Relaxed point defects in SnZr3O8 (P2)

Each is one defect in a periodic cell, named by the atoms that it adds and removes. Nearby atoms may have rearranged, and its site needn't be the most stable one. Unless it was free, the lattice is the bulk crystal's, which may come from another functional.

One O vacancy (O159Sn20Zr60, charge +2), relaxed in r2SCAN:
239
Lattice="14.9192 0 -5.3057 9.8647 11.408 5.1651 9.8647 -11.408 5.1651" pbc="T T T"
O 16.031 -0.425 -4.402
O 13.779 0.607 -3.679
Zr 17.388 -3.906 -2.724
Zr 9.929 -1.084 -2.663
Zr 14.885 -1.082 -2.706
Zr 12.412 1.772 -2.669
Zr 17.607 1.65 -2.398
O 16.011 -5.064 -1.782
O 20.977 -5.11 -1.786
O 11.326 -2.261 -1.783
O 21.25 -2.266 -1.82
O 16.294 -2.219 -1.813
O 15.983 0.623 -1.785
O 20.968 0.591 -1.762
O 16.341 3.36 -1.83
O 21.232 3.437 -1.817
O 20.894 6.264 -1.842
O 6.089 0.615 -1.68
O 11.048 0.604 -1.722
O 18.724 -6.235 -1.058
O 13.743 -0.526 -1.063
O 18.617 -0.381 -1.133
O 18.678 5.137 -1.101
O 13.58 -3.382 -1.01
O 18.562 -3.352 -1.036
O 8.789 -0.541 -0.995
O 13.584 2.322 -1.004
O 8.606 2.293 -0.941
O 18.662 2.346 -0.895
Zr 17.399 -7.51 -0.119
Zr 22.308 -7.515 -0.129
Sn 24.792 -4.758 -0.132
Sn 19.846 -4.677 -0.131
Sn 14.893 -4.65 -0.115
Zr 12.389 -1.78 -0.078
Zr 17.358 -1.756 -0.106
Zr 22.344 -1.833 -0.119
Sn 9.911 1.009 -0.05
Sn 14.861 1.027 -0.096
Zr 12.377 3.928 -0.06
Zr 22.326 3.895 -0.113
Zr 17.321 3.968 -0.059
Sn 14.869 6.726 -0.07
Sn 19.813 6.669 -0.13
Sn 24.782 6.726 -0.137
Zr 22.231 9.523 -0.14
Zr 7.442 -1.791 -0.033
Sn 4.961 1.033 -0.018
Sn 19.922 0.978 -0.036
O 21.157 -9.14 0.779
O 25.867 -6.413 0.808
O 20.967 -6.267 0.813
O 16.049 -6.215 0.794
O 26.118 -3.495 0.755
O 11.24 -3.42 0.837
O 16.208 -3.383 0.786
O 21.174 -3.446 0.79
O 20.944 -0.614 0.828
O 25.91 -0.584 0.795
O 15.979 -0.539 0.829
O 11.222 2.295 0.834
O 16.215 2.277 0.777
O 21.183 2.276 0.842
O 26.1 2.276 0.756
O 20.927 5.12 0.805
O 25.909 5.17 0.79
O 21.124 7.942 0.779
O 16.183 7.99 0.823
O 26.07 8.047 0.762
O 20.94 10.831 0.814
O 11.058 -6.239 0.916
O 6.273 -3.407 0.883
O 6.069 -0.545 0.922
O 11.033 -0.549 0.879
O 6.242 2.314 0.906
O 11.036 5.179 0.888
O 15.964 5.157 0.871
O 23.444 -8.012 1.536
O 13.782 -5.095 1.545
O 18.726 -5.089 1.54
O 23.677 -5.148 1.549
O 23.666 0.592 1.538
O 18.673 6.27 1.535
O 23.647 6.304 1.524
O 23.37 9.155 1.55
O 18.429 -7.959 1.615
O 8.816 -5.124 1.636
O 13.463 -2.269 1.613
O 23.402 -2.283 1.592
O 18.436 -2.241 1.577
O 3.817 0.592 1.623
O 8.776 0.587 1.612
O 13.729 0.597 1.563
O 18.708 0.587 1.566
O 13.462 3.443 1.622
O 23.395 3.448 1.602
O 18.401 3.462 1.611
O 13.73 6.316 1.596
O 18.421 9.138 1.599
O 13.448 -7.943 1.7
O 8.516 -2.272 1.665
O 3.544 -2.227 1.675
O 3.422 3.335 1.691
O 8.507 3.434 1.67
Zr 14.952 -6.785 2.431
Zr 17.339 -9.644 2.526
Zr 19.813 -6.769 2.492
Zr 24.759 -6.829 2.53
Zr 12.385 -3.979 2.524
Zr 22.303 -3.962 2.486
Zr 27.258 -3.994 2.455
Zr 17.353 -3.922 2.484
Zr 14.836 -1.088 2.511
Zr 19.804 -1.099 2.542
Zr 24.777 -1.088 2.481
Zr 12.362 1.762 2.535
Zr 17.329 1.762 2.507
Zr 22.332 1.765 2.537
Zr 27.241 1.759 2.451
Zr 19.82 4.603 2.509
Zr 24.779 4.638 2.475
Zr 17.335 7.462 2.519
Zr 22.289 7.462 2.496
Zr 9.914 -6.847 2.562
Zr 7.433 -3.957 2.565
Zr 4.957 -1.091 2.588
Zr 9.903 -1.098 2.557
Zr 7.422 1.76 2.576
Zr 4.908 4.551 2.558
Zr 9.889 4.627 2.558
Zr 14.816 4.626 2.557
Zr 12.364 7.477 2.551
O 31.06 -2.313 3.304
O 31.113 3.432 3.322
O 16.238 -7.967 3.443
O 21.215 -7.955 3.366
O 25.888 -5.151 3.438
O 16.008 -5.11 3.442
O 11.28 -2.301 3.44
O 16.239 -2.257 3.399
O 21.209 -2.271 3.394
O 26.156 -2.295 3.351
O 20.918 0.61 3.447
O 25.885 0.597 3.432
O 30.823 0.586 3.375
O 11.276 3.445 3.443
O 16.231 3.448 3.404
O 21.206 3.445 3.437
O 26.16 3.447 3.363
O 20.916 6.296 3.443
O 16.238 9.153 3.429
O 20.926 -5.103 3.456
O 11.002 0.591 3.495
O 15.949 0.599 3.455
O 10.983 6.32 3.496
O 15.95 6.311 3.477
O 11.268 9.158 3.46
O 11.26 -7.994 3.617
O 11.072 -5.185 3.55
O 13.774 -6.196 4.084
O 28.382 -3.445 4.146
O 28.576 -0.568 4.109
O 23.634 5.173 4.148
O 8.55 -9.162 4.223
O 8.759 -6.292 4.215
O 18.674 -6.247 4.168
O 23.612 -6.242 4.168
O 13.539 -3.419 4.203
O 18.493 -3.389 4.177
O 23.437 -3.411 4.191
O 8.764 -0.573 4.236
O 13.695 -0.566 4.192
O 18.663 -0.535 4.189
O 23.628 -0.527 4.151
O 13.516 2.298 4.22
O 18.478 2.304 4.196
O 23.444 2.307 4.233
O 28.398 2.278 4.153
O 8.745 5.141 4.23
O 13.687 5.177 4.215
O 18.672 5.163 4.175
O 13.509 8.025 4.244
O 18.477 7.993 4.215
O 13.694 10.895 4.191
O 13.453 -9.1 4.329
O 8.576 -3.457 4.275
O 8.555 2.267 4.278
O 8.507 7.931 4.25
Sn 9.659 -10.612 5.016
Sn 29.703 0.992 5.049
Zr 17.321 -7.481 5.132
Zr 12.498 -7.298 5.101
Sn 14.856 -4.68 5.101
Sn 19.778 -4.671 5.109
Zr 12.345 -1.836 5.143
Zr 17.288 -1.78 5.103
Zr 22.286 -1.788 5.084
Zr 27.214 -1.809 5.06
Sn 14.802 1.003 5.116
Sn 24.757 1.021 5.106
Sn 19.791 1.052 5.116
Zr 17.301 3.933 5.103
Zr 22.284 3.94 5.124
Sn 14.823 6.741 5.14
Sn 19.786 6.715 5.119
Zr 12.348 9.655 5.141
Sn 9.874 0.991 5.169
Zr 12.337 3.909 5.155
O 16.128 -3.419 6.012
O 21.051 -3.368 6.043
O 20.92 -0.526 6.013
O 25.864 -0.545 6.027
O 16.111 2.295 6.003
O 26.034 2.329 6.014
O 15.904 -6.275 6.059
O 15.943 -0.537 6.071
O 21.068 2.332 6.084
O 15.947 5.167 6.067
O 13.595 -5.245 6.67
O 18.619 -5.131 6.747
O 28.565 0.604 6.719
O 13.428 -2.321 6.841
O 18.354 -2.306 6.791
O 23.326 -2.247 6.804
O 13.679 0.585 6.791
O 18.652 0.582 6.769
O 23.608 0.63 6.777
O 18.361 3.434 6.812
O 13.698 6.326 6.807
O 13.416 3.446 6.854
Zr 19.774 -1.158 7.608
Zr 17.251 -3.984 7.716
Zr 14.783 -1.095 7.732
Zr 24.719 -1.077 7.701
Zr 17.229 1.745 7.662
Zr 14.813 4.627 7.736
Zr 22.238 1.773 7.753
O 20.83 0.578 8.652
O 18.542 -0.699 9.285
